Relaxed surfaces of ZrRhSb (Pnma)

Miller indices refer to the conventional cell with roughly a = 6.9 Å, b = 4.3 Å, c = 7.6 Å. A slab's termination, or an adsorbate's site, needn't be the most stable one. Unless it was free, the lattice is the bulk crystal's, which may come from another functional.

A (101) slab (8 Rh, 8 Sb and 8 Zr atoms), relaxed in r2SCAN:
24
Lattice="4.206 0 0 0 10.4758 0 0 0 23.9346" pbc="T T F"
Sb 1.051 7.442 7.304
Zr 3.154 9.652 7.907
Zr 1.051 4.579 8.079
Sb 1.051 1.241 8.231
Rh 3.154 2.833 8.437
Rh 3.154 7.22 9.066
Rh 1.051 9.179 9.587
Sb 3.154 4.76 10.176
Rh 1.051 3.079 10.437
Zr 3.154 1.137 10.673
Zr 1.051 6.605 10.964
Sb 3.154 8.764 11.236
Sb 1.051 1.712 12.698
Zr 3.154 3.871 12.971
Zr 1.051 9.339 13.261
Rh 3.154 7.397 13.497
Sb 1.051 5.716 13.759
Rh 3.154 1.297 14.348
Rh 1.051 3.256 14.869
Rh 1.051 7.643 15.498
Sb 3.154 9.235 15.703
Zr 3.154 5.896 15.856
Zr 1.051 0.823 16.027
Sb 3.154 3.034 16.63

A (210) slab (16 Rh, 16 Sb and 16 Zr atoms), relaxed in r2SCAN with the first 24 atoms held:
48
Lattice="7.8123 0 0 0 10.9304 0 0 0 24.4374" pbc="T T F"
Sb 0.873 0.321 10.186
Sb 3.033 5.786 10.186
Zr 2.354 2.939 10.323
Zr 1.552 8.404 10.323
Rh 0.515 5.25 10.831
Rh 3.391 10.715 10.831
Rh 7.297 2.443 10.921
Rh 4.422 7.908 10.921
Zr 5.458 4.754 11.429
Zr 6.26 10.219 11.429
Sb 4.78 1.908 11.566
Sb 6.939 7.373 11.566
Sb 0.873 3.557 12.871
Sb 3.033 9.023 12.871
Zr 1.552 0.711 13.009
Zr 2.354 6.176 13.009
Rh 3.391 3.022 13.517
Rh 0.515 8.487 13.517
Rh 4.422 0.215 13.606
Rh 7.297 5.68 13.606
Zr 6.26 2.526 14.115
Zr 5.458 7.991 14.115
Sb 4.78 5.145 14.252
Sb 6.939 10.61 14.252
Sb 3.118 2.506 7.278
Sb 0.788 7.971 7.278
Zr 1.684 5.125 7.754
Zr 2.223 10.59 7.754
Rh 0.658 2.061 8.275
Rh 3.248 7.526 8.275
Rh 4.407 4.606 8.44
Rh 7.311 10.071 8.44
Sb 6.972 4.177 8.674
Sb 4.747 9.643 8.674
Zr 5.631 1.523 8.799
Zr 6.088 6.989 8.799
Zr 1.724 3.942 15.639
Zr 2.182 9.407 15.639
Sb 3.065 1.288 15.764
Sb 0.841 6.753 15.764
Rh 0.501 0.859 15.998
Rh 3.405 6.325 15.998
Rh 4.564 3.404 16.162
Rh 7.154 8.869 16.162
Zr 5.59 0.34 16.683
Zr 6.129 5.805 16.683
Sb 7.024 2.96 17.159
Sb 4.694 8.425 17.159

A (013) slab (20 Rh, 20 Sb and 20 Zr atoms), relaxed in r2SCAN:
60
Lattice="6.9794 0 0 0 14.8406 0 0 0 24.5387" pbc="T T F"
Sb 1.851 1.804 7.305
Sb 1.638 9.224 7.305
Sb 5.264 4.666 7.65
Sb 5.205 12.086 7.65
Zr 3.617 7.062 7.799
Zr 6.852 14.482 7.799
Rh 6.155 2.133 8.075
Rh 0.965 4.236 8.102
Rh 4.314 9.554 8.075
Rh 2.524 11.657 8.102
Zr 6.907 7.052 8.393
Zr 3.562 14.473 8.393
Zr 3.331 3.178 9.488
Zr 0.158 10.598 9.488
Rh 1.001 0.94 9.888
Sb 1.943 5.815 9.933
Rh 2.488 8.36 9.888
Sb 1.547 13.235 9.933
Rh 4.607 5.879 10.109
Rh 5.862 13.299 10.109
Sb 5.265 1.077 10.257
Zr 6.781 3.765 10.329
Sb 5.204 8.498 10.257
Zr 3.688 11.185 10.329
Zr 0.166 7.066 11.928
Zr 3.324 14.487 11.928
Sb 1.769 2.253 12
Sb 1.72 9.673 12
Rh 2.584 4.749 12.168
Rh 0.905 12.17 12.168
Rh 4.395 2.403 12.371
Rh 6.074 9.823 12.371
Sb 5.21 4.9 12.539
Sb 5.259 12.32 12.539
Zr 6.814 0.086 12.611
Zr 3.655 7.506 12.611
Zr 0.199 3.388 14.21
Zr 3.291 10.808 14.21
Sb 1.714 6.075 14.282
Sb 1.776 13.495 14.282
Rh 2.372 1.273 14.429
Rh 1.118 8.694 14.429
Sb 5.036 1.338 14.605
Sb 5.433 8.758 14.605
Rh 5.978 6.212 14.651
Rh 4.491 13.633 14.651
Zr 3.648 3.975 15.051
Zr 6.821 11.395 15.051
Zr 0.072 0.1 16.145
Zr 3.417 7.52 16.145
Rh 6.014 2.916 16.436
Rh 4.455 10.336 16.436
Rh 0.824 5.019 16.463
Rh 2.666 12.439 16.463
Zr 3.363 0.09 16.739
Zr 0.127 7.511 16.739
Sb 1.715 2.487 16.888
Sb 1.775 9.907 16.888
Sb 5.128 5.348 17.234
Sb 5.341 12.769 17.234
